Relaxed point defects in Li2CdGeO4 (I-42m)

Each is one defect in a periodic cell, named by the atoms that it adds and removes. Nearby atoms may have rearranged, and its site needn't be the most stable one. Unless it was free, the lattice is the bulk crystal's, which may come from another functional.

One Cd vacancy (Cd7Ge8Li16O32, charge -1, atomic moments summing to 0.9 μB), relaxed in r2SCAN:
63
Lattice="-9.5528 0 0 0 -9.5528 0 -4.7764 -4.7764 7.9844" pbc="T T T"
Ge -4.775 -4.775 0.047
Cd -2.352 -7.198 0.406
Cd -7.198 -2.352 0.39
O -8.474 -8.476 0.915
O -1.075 -1.077 0.914
O -5.842 -5.838 1.001
O -3.711 -3.708 1
O -3.836 -8.592 1.1
O -0.957 -5.713 1.099
O -8.587 -3.834 1.1
O -5.716 -0.962 1.099
Li -2.335 -9.689 2.034
Li -7.205 -9.415 2.028
Li -9.415 -7.214 2.033
Li -4.898 -7.177 2.006
Li -7.177 -4.897 2.008
Li -2.372 -4.652 2.004
Li -4.653 -2.373 2.007
Li -9.688 -2.345 2.028
O -8.057 -11.046 2.589
O -11.042 -8.061 2.594
O -3.451 -6.099 2.829
O -6.098 -3.452 2.838
O -3.381 -10.939 3.07
O -6.173 -8.16 3.068
O -8.164 -6.169 3.07
O -10.943 -3.377 3.067
Ge -2.39 -7.159 3.814
Ge -7.155 -2.394 3.822
Cd -4.776 -9.549 4.016
Cd -9.554 -4.774 4.015
Cd -4.772 -4.779 3.976
Ge -11.931 -11.929 4.16
Ge -7.175 -7.173 4.161
O -6.186 -10.943 4.913
O -3.363 -8.156 4.911
O -10.946 -6.187 4.911
O -8.16 -3.363 4.913
O -6.098 -6.097 5.117
O -3.454 -3.453 5.116
O -10.993 -10.996 5.305
O -8.108 -8.11 5.306
Li -9.432 -11.87 5.947
Li -7.233 -9.671 5.948
Li -11.869 -9.437 5.943
Li -9.667 -7.233 5.943
Li -4.885 -11.945 5.975
Li -4.66 -7.156 5.973
Li -11.946 -4.89 5.973
Li -7.158 -4.664 5.975
O -10.538 -13.367 6.828
O -13.364 -10.536 6.829
O -5.736 -8.564 6.827
O -8.566 -5.738 6.829
O -5.847 -13.256 7.022
O -13.26 -5.843 7.019
O -8.464 -10.638 7.12
O -10.637 -8.466 7.11
Cd -11.907 -11.908 7.665
Cd -7.195 -7.196 7.663
Ge -4.773 -9.549 7.925
Ge -9.552 -4.776 7.926
Ge -4.775 -4.775 7.976

One Ge vacancy (Cd8Ge7Li16O32, charge -4), loosely relaxed in r2SCAN:
63
Lattice="-9.5528 0 0 0 -9.5528 0 -4.7764 -4.7764 7.9844" pbc="T T T"
Cd -7.33 -7.32 0.226
Cd -2.231 -2.223 0.233
O -3.765 -8.489 0.997
O -5.812 -5.812 0.998
O -1.064 -5.784 0.994
O -8.488 -3.737 0.985
O -3.742 -3.744 0.999
O -5.809 -1.068 0.983
O -8.459 -8.443 1.578
O -1.18 -1.166 1.714
Li -7.118 -9.637 2.014
Li -2.465 -9.451 2.049
Li -9.656 -7.104 2.025
Li -4.707 -7.074 2.023
Li -2.484 -4.855 2.027
Li -7.074 -4.705 2.008
Li -9.469 -2.455 2.039
Li -4.857 -2.487 2.013
O -8.003 -11.098 2.898
O -3.562 -10.952 2.91
O -6.04 -8.153 2.911
O -11.132 -7.969 2.918
O -8.15 -6.035 2.903
O -10.945 -3.555 2.919
O -3.543 -6.02 3.182
O -6.036 -3.528 3.173
Cd -9.562 -9.524 3.266
Ge -2.293 -2.289 3.804
Ge -7.239 -7.236 3.863
Cd -4.797 -9.561 3.999
Cd -9.536 -4.78 4.002
Ge -7.096 -12.008 4.108
Ge -2.488 -7.066 4.16
Cd -4.775 -4.747 4.705
O -10.787 -10.8 4.787
O -8.297 -8.307 4.806
O -3.204 -3.196 5.048
O -6.185 -10.828 5.087
O -3.378 -8.325 5.066
O -6.332 -6.32 5.076
O -10.78 -6.186 5.075
O -8.273 -3.378 5.081
Li -4.864 -7.218 5.937
Li -11.881 -4.675 5.933
Li -9.623 -11.854 5.958
Li -4.671 -11.902 5.979
Li -11.846 -9.643 5.952
Li -7.256 -9.486 5.973
Li -9.468 -7.262 5.969
Li -7.195 -4.864 5.981
O -13.171 -5.926 6.307
O -5.848 -13.245 6.466
O -10.576 -13.267 6.981
O -13.267 -10.567 6.991
O -8.518 -10.593 6.981
O -10.583 -8.528 6.971
O -5.841 -8.516 6.984
O -8.526 -5.84 6.995
Cd -12.087 -7.009 7.727
Cd -7.003 -12.095 7.757
Ge -9.55 -9.557 7.981
Ge -4.779 -9.543 7.982
Ge -9.557 -4.775 7.982

One Ge vacancy (Cd8Ge7Li16O32, charge -3, atomic moments summing to 0.9 μB), loosely relaxed in r2SCAN:
63
Lattice="-9.5528 0 0 0 -9.5528 0 -4.7764 -4.7764 7.9844" pbc="T T T"
Ge -4.778 -9.554 0.009
Ge -9.555 -4.775 0.009
Cd -7.318 -7.316 0.168
Cd -2.237 -2.236 0.164
O -3.767 -8.495 1.018
O -5.819 -5.817 0.988
O -1.061 -5.785 1.019
O -8.494 -3.766 1.018
O -3.735 -3.734 0.986
O -5.787 -1.062 1.019
O -8.506 -8.507 1.488
O -1.044 -1.047 1.487
Li -7.122 -9.662 1.999
Li -2.429 -9.447 1.996
Li -9.661 -7.124 1.998
Li -4.747 -7.064 2.02
Li -2.491 -4.806 2.022
Li -7.063 -4.745 2.024
Li -4.807 -2.493 2.025
Li -9.446 -2.431 1.999
O -8.016 -11.091 2.916
O -3.449 -10.938 2.897
O -6.106 -8.167 2.896
O -11.089 -8.018 2.913
O -8.17 -6.104 2.897
O -10.941 -3.448 2.896
O -3.539 -6.016 3.159
O -6.018 -3.537 3.164
Cd -9.553 -9.556 3.378
Ge -11.872 -11.871 3.916
Cd -4.776 -9.551 3.949
Ge -7.235 -7.234 3.913
Cd -9.553 -4.775 3.951
Ge -2.468 -7.084 4.092
Ge -7.084 -2.468 4.1
Cd -4.778 -4.775 4.717
O -10.803 -10.803 4.844
O -8.304 -8.303 4.84
O -6.153 -10.829 5.043
O -3.4 -8.27 5.043
O -10.834 -6.153 5.043
O -8.274 -3.401 5.045
O -6.317 -6.318 5.101
O -3.236 -3.237 5.103
Li -9.588 -11.858 5.969
Li -4.704 -11.884 5.984
Li -11.857 -9.588 5.967
Li -7.252 -9.518 5.967
Li -9.519 -7.253 5.966
Li -4.85 -7.221 5.984
Li -7.222 -4.851 5.983
Li -11.886 -4.705 5.984
O -5.884 -13.223 6.466
O -13.223 -5.883 6.471
O -10.574 -13.278 6.983
O -13.279 -10.57 6.983
O -8.516 -10.591 6.98
O -10.594 -8.514 6.98
O -5.831 -8.533 6.981
O -8.537 -5.83 6.981
Cd -7.017 -12.089 7.794
Cd -12.088 -7.02 7.799
Ge -9.554 -9.553 7.976

One interstitial O atom (Cd8Ge8Li16O33, charge -2), loosely relaxed in r2SCAN:
65
Lattice="-9.5528 0 0 0 -9.5528 0 -4.7764 -4.7764 7.9844" pbc="T T T"
Cd -7.142 -7.151 0.022
Ge -9.507 -4.754 0.041
O -2.803 -4.946 0.088
Cd -2.512 -2.58 0.213
O -3.739 -8.484 0.899
O -8.537 -8.562 1
O -5.692 -5.817 0.972
O -8.456 -3.692 1.037
O -1.071 -1.03 0.979
O -5.931 -0.874 1.012
O -4.387 -3.43 1.101
O -10.246 -5.809 1.26
Li -2.337 -4.981 1.847
Li -4.733 -7.239 1.935
Li -7.079 -4.736 1.899
Li -2.404 -9.503 1.951
Li -9.472 -7.315 2.046
Li -9.551 -2.284 1.959
Li -7.244 -9.536 2.057
Li -5.082 -2.139 2.09
O -11.084 -3.353 2.708
O -3.584 -10.802 2.911
O -3.361 -6.257 2.873
O -8.027 -6.208 2.853
O -6.075 -8.249 3.008
O -6.318 -3.311 2.987
O -8.299 -10.845 3.088
O -10.85 -8.29 3.051
Cd -9.592 -4.824 3.544
Cd -4.813 -4.765 3.547
Ge -2.573 -2.405 3.808
Ge -11.894 -7.201 3.978
Ge -7.066 -7.152 4.001
Ge -7.327 -11.939 4.094
Cd -4.832 -9.556 4.286
Cd -9.59 -9.589 4.437
O -3.543 -3.492 4.829
O -11.175 -11.033 4.943
O -10.875 -6.077 4.908
O -6.028 -6.065 4.938
O -8.343 -3.564 4.953
O -8.081 -8.085 5.105
O -3.362 -8.142 5.085
O -6.266 -10.992 5.188
Li -9.838 -12.155 5.774
Li -9.51 -7.08 5.945
Li -12 -4.773 5.873
Li -4.782 -12.034 5.965
Li -11.962 -9.61 5.985
Li -4.722 -7.063 5.982
Li -7.185 -4.854 5.96
Li -7.201 -9.512 6.176
O -9.005 -10.697 6.428
O -10.533 -8.56 6.76
O -10.677 -13.377 6.896
O -5.837 -13.316 6.931
O -13.337 -10.593 6.926
O -5.612 -8.443 6.925
O -13.279 -5.771 6.936
O -8.53 -5.833 6.994
Cd -7.289 -11.832 7.665
Ge -9.419 -9.561 7.864
Cd -11.816 -7.192 7.879
Ge -9.586 -4.769 7.939
Ge -4.801 -4.791 7.954

One interstitial O atom (Cd8Ge8Li16O33, charge -1, atomic moments summing to 0.9 μB), loosely relaxed in r2SCAN:
65
Lattice="-9.5528 0 0 0 -9.5528 0 -4.7764 -4.7764 7.9844" pbc="T T T"
Ge -4.81 -9.551 0.005
Cd -7.143 -2.388 0.019
Ge -9.541 -4.754 0.064
Cd -2.45 -2.445 0.056
Cd -2.192 -7.316 0.316
O -5.739 -5.79 0.935
O -8.527 -8.538 0.987
O -1.04 -1.006 0.998
O -3.792 -8.57 1.078
O -8.514 -3.72 1.095
O -4.03 -3.559 1.066
O -5.884 -0.936 1.058
O -0.803 -5.777 1.271
Li -2.521 -4.798 1.779
Li -4.793 -7.17 1.935
Li -7.095 -4.769 1.917
Li -2.408 -9.611 2.02
Li -7.218 -9.515 2.03
Li -9.587 -2.312 1.982
Li -4.945 -2.281 2.003
Li -9.419 -7.258 2.062
O -11.059 -3.365 2.772
O -3.539 -10.895 2.893
O -10.906 -8.22 2.933
O -8.062 -6.164 2.884
O -3.402 -6.181 2.859
O -6.235 -3.358 2.918
O -8.26 -10.864 2.987
O -6.126 -8.18 2.968
Cd -9.61 -4.801 3.606
Cd -4.819 -4.775 3.785
Ge -2.383 -7.162 3.937
Ge -2.531 -2.419 3.874
Ge -7.261 -11.94 3.995
Ge -7.112 -7.137 4.017
Cd -4.819 -9.552 4.055
Cd -9.587 -9.553 4.215
O -10.899 -6.095 4.906
O -8.293 -3.51 4.903
O -3.494 -3.465 4.942
O -11.127 -10.971 4.954
O -6.209 -10.954 5.041
O -3.401 -8.157 5
O -6.088 -6.096 5.022
O -8.139 -8.1 5.084
Li -9.73 -12.151 5.8
Li -11.951 -4.791 5.913
Li -4.824 -11.962 5.967
Li -11.976 -9.547 5.982
Li -9.564 -7.08 5.965
Li -4.74 -7.13 5.982
Li -7.213 -4.77 5.957
Li -7.158 -9.581 6.081
O -9.115 -10.498 6.298
O -10.63 -13.351 6.931
O -5.803 -13.325 6.927
O -13.364 -10.558 6.945
O -10.607 -8.464 6.893
O -13.279 -5.801 6.919
O -5.71 -8.463 6.984
O -8.545 -5.779 6.969
O -7.716 -10.172 7.813
Cd -11.937 -11.911 7.943
Ge -9.483 -9.538 7.859
Ge -4.764 -4.8 7.944

One interstitial Cd atom (Cd9Ge8Li16O32, charge +2), loosely relaxed in r2SCAN:
65
Lattice="-9.5528 0 0 0 -9.5528 0 -4.7764 -4.7764 7.9844" pbc="T T T"
Ge -9.535 -4.79 0.015
Ge -4.762 -0.023 0.017
Cd -2.342 -7.212 0.117
Cd -7.174 -2.38 0.083
Ge -4.759 -4.794 0.23
O -8.534 -8.58 0.941
O -0.969 -1.015 0.947
O -3.815 -8.51 1.064
O -1.048 -5.737 1.061
O -8.47 -3.839 1.06
O -5.712 -1.089 1.061
O -5.812 -5.846 1.16
O -3.707 -3.742 1.162
Li -6.986 -9.573 1.922
Li -2.53 -9.579 1.92
Li -9.527 -7.017 1.914
Li -9.533 -2.561 1.927
Li -4.798 -7.204 2.072
Li -7.165 -4.826 2.069
Li -2.351 -4.756 2.073
Li -4.727 -2.391 2.071
Cd -9.533 -9.556 2.715
O -8.083 -11.022 2.793
O -10.999 -8.105 2.759
O -3.339 -10.908 2.997
O -6.181 -8.236 2.996
O -8.199 -6.214 2.995
O -3.405 -6.148 2.953
O -10.871 -3.373 2.998
O -6.119 -3.436 2.96
Cd -4.761 -9.573 4.005
Ge -7.138 -7.173 4.039
Ge -2.381 -7.17 3.97
Cd -9.533 -4.793 4.005
Cd -4.76 -4.794 4.01
Ge -11.935 -2.418 4.042
Ge -7.136 -2.417 3.984
O -6.174 -10.91 5.024
O -3.335 -8.237 5.012
O -10.868 -6.218 5.014
O -8.196 -3.379 5.024
O -6.117 -6.153 5.057
O -3.403 -3.439 5.06
O -10.994 -11.033 5.246
O -8.08 -8.117 5.236
Cd -9.528 -9.583 5.3
Li -4.791 -11.94 5.949
Li -4.725 -7.204 5.937
Li -11.903 -4.831 5.939
Li -7.166 -4.765 5.948
Li -9.525 -12.125 6.103
Li -12.082 -9.57 6.09
Li -6.984 -9.58 6.102
Li -9.534 -7.026 6.091
O -13.263 -5.846 6.848
O -5.815 -13.293 6.861
O -10.601 -13.402 6.954
O -13.361 -10.633 6.956
O -5.709 -8.502 6.952
O -8.47 -5.749 6.958
O -8.539 -10.568 7.076
O -10.527 -8.58 7.067
Ge -4.757 -4.794 7.787
Cd -11.893 -11.931 7.909
Cd -7.172 -7.211 7.92

One interstitial Cd atom (Cd9Ge8Li16O32, charge +1, atomic moments summing to 0.7 μB), loosely relaxed in r2SCAN:
65
Lattice="-9.5528 0 0 0 -9.5528 0 -4.7764 -4.7764 7.9844" pbc="T T T"
Ge -9.535 -4.793 0.016
Ge -4.759 -0.021 0.016
Cd -2.344 -7.211 0.242
Ge -4.759 -4.794 0.209
Cd -7.177 -2.378 0.227
O -8.522 -8.562 0.936
O -0.99 -1.03 0.937
O -3.849 -8.518 1.096
O -5.829 -5.865 1.109
O -1.038 -5.704 1.095
O -8.479 -3.885 1.097
O -3.688 -3.725 1.109
O -5.668 -1.077 1.095
Li -2.532 -9.621 1.92
Li -6.982 -9.525 1.918
Li -9.487 -7.018 1.919
Li -9.582 -2.569 1.921
Li -4.85 -7.197 2.073
Li -7.157 -4.884 2.074
Li -2.357 -4.704 2.074
Li -4.67 -2.397 2.074
O -11.064 -8.042 2.581
O -8.007 -1.546 2.585
Cd -9.532 -9.567 2.755
O -3.433 -6.121 2.91
O -6.081 -3.472 2.913
O -3.324 -10.921 3.062
O -6.198 -8.221 3.061
O -8.186 -6.229 3.062
O -10.886 -3.356 3.062
Ge -2.378 -7.176 3.875
Ge -7.136 -2.416 3.874
Cd -4.759 -9.57 4.006
Cd -9.535 -4.794 4.007
Cd -4.756 -4.797 4.01
Ge -11.933 -11.966 4.14
Ge -7.14 -7.174 4.14
O -6.194 -10.923 4.952
O -3.322 -8.222 4.953
O -10.885 -6.232 4.952
O -8.183 -3.359 4.952
O -6.083 -6.121 5.103
O -3.433 -3.47 5.103
Cd -9.531 -9.577 5.267
O -11.062 -11.101 5.431
O -8.007 -8.045 5.429
Li -4.849 -11.948 5.943
Li -4.669 -7.195 5.941
Li -11.911 -4.885 5.942
Li -7.158 -4.705 5.942
Li -9.485 -12.127 6.098
Li -6.981 -9.621 6.097
Li -12.086 -9.525 6.094
Li -9.582 -7.021 6.093
O -10.592 -13.439 6.921
O -5.832 -13.275 6.911
O -13.402 -10.626 6.92
O -5.669 -8.513 6.921
O -13.245 -5.862 6.906
O -8.48 -5.706 6.919
O -8.525 -10.582 7.084
O -10.546 -8.561 7.081
Cd -11.895 -11.931 7.781
Cd -7.175 -7.211 7.783
Ge -4.76 -4.793 7.81

One interstitial Ge atom (Cd8Ge9Li16O32, charge +4), loosely relaxed in r2SCAN:
65
Lattice="-9.5528 0 0 0 -9.5528 0 -4.7764 -4.7764 7.9844" pbc="T T T"
Cd -7.135 -7.186 0.003
Cd -2.372 -2.419 0.003
Cd -2.275 -7.275 0.147
Ge -4.746 -4.81 0.151
O -8.516 -8.65 0.98
O -3.887 -8.497 0.975
O -1.049 -5.672 0.983
O -8.377 -3.726 0.986
O -5.831 -1.172 0.985
O -0.901 -1.044 0.973
O -5.812 -5.8 1.097
O -3.756 -3.746 1.096
Li -6.981 -9.549 1.88
Li -2.61 -9.53 1.873
Li -9.565 -6.958 1.872
Li -9.557 -2.577 1.87
Li -4.808 -7.179 2.074
Li -7.155 -4.744 2.084
Li -2.374 -4.747 2.073
Li -4.812 -2.397 2.082
O -11.119 -7.992 2.633
Cd -9.667 -9.459 2.722
O -3.316 -10.891 2.945
O -6.181 -8.294 2.993
O -8.214 -6.24 2.951
O -3.497 -6.054 3.007
O -10.812 -3.369 2.988
O -6.24 -3.311 3.09
O -8.409 -10.691 3.907
Ge -2.435 -7.118 3.941
Ge -11.862 -11.91 3.975
Cd -4.741 -9.604 4.034
Ge -7.193 -7.246 3.98
Cd -9.503 -4.812 4.03
Cd -4.823 -4.731 4.154
Ge -7.122 -11.983 4.332
O -3.334 -8.221 5
O -10.884 -6.22 4.999
O -3.309 -3.321 5.049
O -10.794 -10.813 5.08
O -8.283 -8.313 5.093
O -6.231 -6.244 5.053
O -6.03 -10.94 5.229
O -8.167 -3.524 5.225
Ge -9.277 -9.826 5.381
Li -4.762 -7.2 5.868
Li -11.906 -4.791 5.864
Li -12.026 -9.588 5.964
Li -9.518 -7.081 5.965
Li -9.554 -12.271 6.141
Li -4.654 -11.932 6.057
Li -6.836 -9.542 6.136
Li -7.175 -4.9 6.056
O -10.331 -8.775 6.701
O -13.284 -5.819 6.713
O -5.768 -13.337 6.852
O -8.537 -10.574 6.883
O -10.678 -13.432 6.957
O -13.246 -10.575 6.983
O -5.672 -8.429 6.964
O -8.534 -5.859 6.984
Cd -11.902 -7.205 7.7
Ge -4.712 -4.839 7.78
Ge -14.246 -9.505 7.978
Ge -9.606 -4.858 7.975

One interstitial Ge atom (Cd8Ge9Li16O32, charge +2), loosely relaxed in r2SCAN:
65
Lattice="-9.5528 0 0 0 -9.5528 0 -4.7764 -4.7764 7.9844" pbc="T T T"
Ge -0.023 -9.529 0.005
Ge -4.803 -4.752 0.006
Ge -4.8 -9.529 0.154
Cd -7.274 -7.055 0.314
Cd -2.341 -2.434 0.334
O -3.732 -8.464 1.022
O -1.027 -5.762 1.023
O -8.57 -3.751 1.024
O -5.869 -1.045 1.017
O -8.497 -8.641 1.086
O -5.691 -5.829 1.087
O -3.917 -3.674 1.089
O -1.099 -0.863 1.089
Li -9.631 -7.312 1.939
Li -2.579 -4.809 1.938
Li -7.027 -4.699 1.943
Li -9.52 -2.205 1.941
Li -7.186 -9.653 2.083
Li -2.413 -9.402 2.087
Li -4.679 -7.144 2.083
Li -4.929 -2.361 2.089
O -8.053 -6.279 2.589
O -1.549 -3.231 2.585
O -3.498 -10.831 2.901
O -6.099 -8.232 2.901
Cd -9.583 -4.761 2.919
O -8.233 -10.982 3.095
O -10.925 -8.075 3.096
O -3.348 -6.102 3.09
O -6.26 -3.404 3.095
Ge -7.161 -7.171 3.855
Ge -2.437 -2.342 3.855
Cd -9.58 -9.529 4.009
Cd -4.804 -4.753 3.999
Cd -4.798 -9.53 4.088
Ge -7.208 -11.932 4.184
Ge -11.95 -7.123 4.183
O -10.942 -10.959 4.937
O -8.207 -8.108 4.935
O -6.223 -6.122 4.933
O -3.377 -3.39 4.932
O -6.156 -10.882 5.151
O -3.447 -8.174 5.152
O -11.027 -6.199 5.436
Ge -9.567 -4.744 5.425
O -8.128 -3.301 5.446
Li -4.699 -11.92 5.952
Li -11.963 -9.634 5.951
Li -7.193 -9.423 5.955
Li -4.908 -7.137 5.954
Li -9.637 -11.703 6.068
Li -9.523 -7.351 6.054
Li -6.97 -4.813 6.061
Li -12.179 -4.706 6.054
O -10.494 -13.38 6.831
O -8.653 -5.672 6.832
O -5.704 -13.244 6.912
O -8.518 -10.433 6.914
O -10.638 -8.625 6.908
O -13.448 -5.813 6.912
O -13.302 -10.582 6.951
O -5.864 -8.466 6.963
Cd -7.173 -11.902 7.763
Cd -11.984 -7.161 7.762
Ge -4.803 -9.526 7.896

One interstitial Ge atom (Cd8Ge9Li16O32, charge +3, atomic moments summing to 0.8 μB), loosely relaxed in r2SCAN:
65
Lattice="-9.5528 0 0 0 -9.5528 0 -4.7764 -4.7764 7.9844" pbc="T T T"
Ge -0.025 -9.528 0.005
Ge -4.802 -4.753 0.005
Ge -4.802 -9.528 0.193
Cd -7.274 -7.057 0.237
Cd -2.333 -2.445 0.257
O -1.016 -5.748 1.024
O -8.584 -3.763 1.026
O -8.495 -8.612 1.063
O -3.736 -8.464 1.05
O -5.719 -5.835 1.063
O -3.886 -3.676 1.068
O -5.866 -1.042 1.051
O -1.102 -0.893 1.068
Li -9.603 -7.301 1.932
Li -2.57 -4.784 1.93
Li -7.031 -4.727 1.933
Li -9.547 -2.208 1.931
Li -7.194 -9.619 2.086
Li -2.405 -9.438 2.085
Li -4.711 -7.137 2.086
Li -4.893 -2.372 2.086
O -8.083 -6.247 2.693
O -11.073 -3.258 2.687
O -3.496 -10.835 2.936
O -6.106 -8.224 2.942
Cd -9.579 -4.754 2.897
O -8.247 -10.975 3.046
O -10.907 -8.08 3.046
O -3.355 -6.083 3.046
O -6.25 -3.423 3.046
Ge -2.445 -11.884 3.911
Ge -7.155 -7.174 3.915
Cd -9.577 -9.527 4.009
Cd -4.802 -4.752 4.007
Ge -7.217 -11.945 4.097
Cd -4.8 -9.53 4.136
Ge -11.937 -7.113 4.097
O -10.943 -10.937 4.971
O -8.21 -8.122 4.974
O -6.207 -6.119 4.973
O -3.392 -3.387 4.971
O -6.206 -10.935 5.133
O -3.395 -8.124 5.132
O -10.936 -6.112 5.298
O -8.217 -3.394 5.298
Ge -9.578 -4.751 5.493
Li -4.735 -11.937 5.956
Li -11.947 -9.595 5.956
Li -7.207 -9.463 5.959
Li -4.867 -7.124 5.959
Li -9.635 -11.694 6.064
Li -9.517 -7.364 6.067
Li -6.967 -4.814 6.066
Li -12.19 -4.697 6.063
O -10.498 -13.386 6.845
O -8.661 -5.671 6.846
O -5.743 -13.249 6.931
O -13.313 -10.57 6.907
O -8.522 -10.47 6.931
O -10.635 -8.587 6.933
O -5.85 -8.481 6.915
O -13.414 -5.809 6.932
Cd -7.164 -11.891 7.845
Cd -11.994 -7.168 7.849
Ge -4.803 -9.528 7.875

O in place of one Li atom (Cd8Ge8Li15O33, charge +1), loosely relaxed in r2SCAN:
64
Lattice="-9.5528 0 0 0 -9.5528 0 -4.7764 -4.7764 7.9844" pbc="T T T"
Ge -9.512 -0.072 0.003
Ge -9.503 -4.848 0.07
Cd -7.156 -2.404 0.088
Cd -7.197 -7.239 0.326
O -3.747 -8.516 1.005
O -1.246 -5.914 1.039
O -3.763 -3.75 0.992
O -1.025 -1.046 1.048
O -8.499 -8.749 1.141
O -5.762 -5.784 1.054
O -8.552 -3.831 1.135
O -5.753 -1.034 1.076
Li -2.446 -9.603 1.846
Li -7.105 -9.645 2.031
Li -4.742 -7.112 1.997
Li -7.036 -4.724 2.041
Li -9.561 -2.445 2.016
Li -4.754 -2.444 1.997
Li -2.547 -4.716 2.067
O -10.138 -6.702 2.203
O -10.989 -7.789 2.682
O -8.138 -11.021 2.925
O -3.376 -10.942 2.859
O -6.142 -8.167 2.914
O -10.914 -3.471 2.949
O -3.538 -6.023 3.074
O -7.958 -5.939 3.084
O -6.075 -3.403 3.05
Cd -9.497 -9.487 3.685
Cd -4.79 -9.61 3.848
Ge -2.355 -2.372 3.934
Ge -7.126 -7.167 4.015
Ge -7.137 -11.952 4.054
Ge -2.501 -7.003 4.081
Cd -9.5 -4.765 4.057
Cd -4.865 -4.739 4.305
O -10.859 -10.802 4.833
O -3.342 -8.287 4.928
O -8.246 -8.204 4.936
O -6.119 -10.899 5.073
O -10.927 -6.129 5.089
O -3.336 -3.334 5.055
O -6.107 -6.32 5.211
O -8.135 -3.37 5.171
Li -9.652 -11.866 5.95
Li -4.691 -11.913 6.009
Li -11.896 -9.615 5.982
Li -7.196 -9.541 5.955
Li -9.575 -7.207 5.989
Li -7.168 -4.889 5.987
Li -11.927 -4.714 6.046
Li -4.747 -7.326 6.054
O -5.695 -13.389 6.87
O -8.57 -10.534 6.872
O -13.294 -5.882 6.921
O -8.573 -5.795 6.924
O -10.603 -13.259 6.995
O -10.623 -8.532 6.955
O -13.268 -10.662 7.076
O -5.822 -8.678 7.057
Cd -7.284 -12.097 7.591
Ge -9.577 -14.322 7.979
Ge -9.569 -9.551 7.96
Cd -7.179 -7.165 7.951

O in place of one Li atom (Cd8Ge8Li15O33, charge +3, atomic moments summing to 1.8 μB), loosely relaxed in r2SCAN:
64
Lattice="-9.5528 0 0 0 -9.5528 0 -4.7764 -4.7764 7.9844" pbc="T T T"
Cd -7.139 -2.378 0.026
Ge -4.777 -9.558 0.103
Ge -9.465 -4.81 0.138
Cd -2.399 -2.381 0.123
Cd -7.126 -7.22 0.359
O -8.418 -8.772 0.918
O -3.713 -8.482 1.046
O -5.741 -5.753 0.99
O -3.803 -3.78 0.961
O -0.97 -0.985 0.97
O -1.178 -5.976 1.146
O -5.773 -1.043 1.139
O -8.51 -3.774 1.173
Li -2.347 -9.543 1.871
Li -7.187 -9.665 2.049
Li -4.705 -7.072 1.994
O -10.034 -7.002 1.963
Li -7.016 -4.683 2.017
Li -4.791 -2.479 2.01
Li -9.527 -2.341 2.014
Li -2.58 -4.719 2.065
O -10.93 -7.802 2.659
O -3.34 -10.951 2.778
O -6.185 -8.146 2.815
O -10.921 -3.433 2.86
O -8.193 -10.953 3.031
O -8.017 -5.976 2.994
O -3.524 -6.004 3.067
O -6.114 -3.402 3.067
Cd -4.787 -9.604 3.702
Ge -2.379 -2.394 3.893
Ge -7.135 -7.182 3.963
Cd -9.489 -4.676 3.953
Ge -7.136 -11.922 4.08
Ge -2.484 -6.967 4.077
Cd -9.48 -9.601 4.189
Cd -4.858 -4.715 4.307
O -3.326 -8.299 4.843
O -10.959 -10.905 4.949
O -6.079 -10.856 5.047
O -8.19 -8.139 5.007
O -10.856 -6.086 5.015
O -3.336 -3.349 5.027
O -6.132 -6.289 5.118
O -8.148 -3.372 5.173
Li -9.689 -11.952 5.978
Li -4.665 -11.87 5.989
Li -11.978 -9.625 5.981
Li -7.102 -9.507 5.983
Li -4.772 -7.371 5.982
Li -9.538 -7.118 5.995
Li -7.201 -4.906 5.974
Li -11.885 -4.704 6.009
O -5.712 -13.364 6.77
O -8.581 -10.522 6.77
O -13.285 -5.912 6.787
O -10.625 -8.513 6.855
O -8.544 -5.792 7.024
O -10.594 -13.287 7.075
O -13.265 -10.672 7.163
O -5.83 -8.666 7.162
Cd -7.307 -12.095 7.529
Ge -4.736 -4.863 7.81
Ge -9.572 -9.527 7.851

O in place of one Li atom (Cd8Ge8Li15O33, charge -3), loosely relaxed in r2SCAN:
64
Lattice="-9.5528 0 0 0 -9.5528 0 -4.7764 -4.7764 7.9844" pbc="T T T"
Ge -4.762 -9.559 0.015
Cd -2.367 -2.428 0.042
Ge -9.566 -9.502 0.077
Cd -7.298 -7.077 0.212
Cd -2.124 -7.127 0.651
O -8.417 -3.579 0.794
O -1.081 -5.271 0.913
O -5.806 -1.133 0.906
O -5.715 -5.787 0.989
O -3.783 -3.763 1.012
O -3.734 -8.624 1.125
O -1.027 -1.007 1.109
O -8.445 -8.675 1.167
Li -7.049 -4.606 1.825
Li -4.849 -2.435 1.946
Li -7.012 -9.681 2.011
Li -4.742 -7.206 1.985
Li -2.465 -4.696 2.027
Li -9.491 -2.411 2.016
Li -2.572 -9.79 2.094
O -10.527 -7.146 2.746
O -7.818 -6.082 2.693
O -10.919 -3.433 2.939
O -6.15 -3.378 2.927
O -3.527 -11.163 3.002
O -8.186 -10.89 2.956
O -5.989 -8.254 3.003
O -3.438 -6.203 2.984
Cd -9.547 -9.155 3.356
Cd -9.641 -5.165 3.483
O -11.711 -9.053 3.739
Ge -7.051 -7.128 3.89
Cd -4.758 -4.748 3.927
Ge -11.871 -7.239 4.023
Ge -7.205 -2.401 3.984
Ge -11.895 -2.444 4.058
Cd -4.53 -9.494 4.218
O -8.166 -8.129 4.847
O -8.234 -3.529 4.877
O -6.131 -10.936 4.984
O -6.191 -6.032 5.001
O -10.808 -11.124 5.107
O -3.423 -3.447 5.081
O -10.928 -6.156 5.187
O -3.477 -7.846 5.371
Li -11.68 -9.544 5.675
Li -7.198 -9.592 5.884
Li -9.427 -7.141 5.911
Li -9.458 -12.047 5.994
Li -4.822 -11.952 6.001
Li -4.886 -6.914 5.989
Li -11.894 -4.685 6.015
Li -7.206 -4.689 5.99
O -5.826 -8.394 6.719
O -10.371 -8.622 6.788
O -13.318 -10.528 6.855
O -13.392 -5.623 6.902
O -8.471 -5.777 6.973
O -10.594 -13.242 7.096
O -5.846 -13.195 7.13
O -8.327 -10.72 7.051
Cd -11.871 -7.127 7.436
Ge -4.733 -9.344 7.775
Ge -9.435 -9.639 7.893
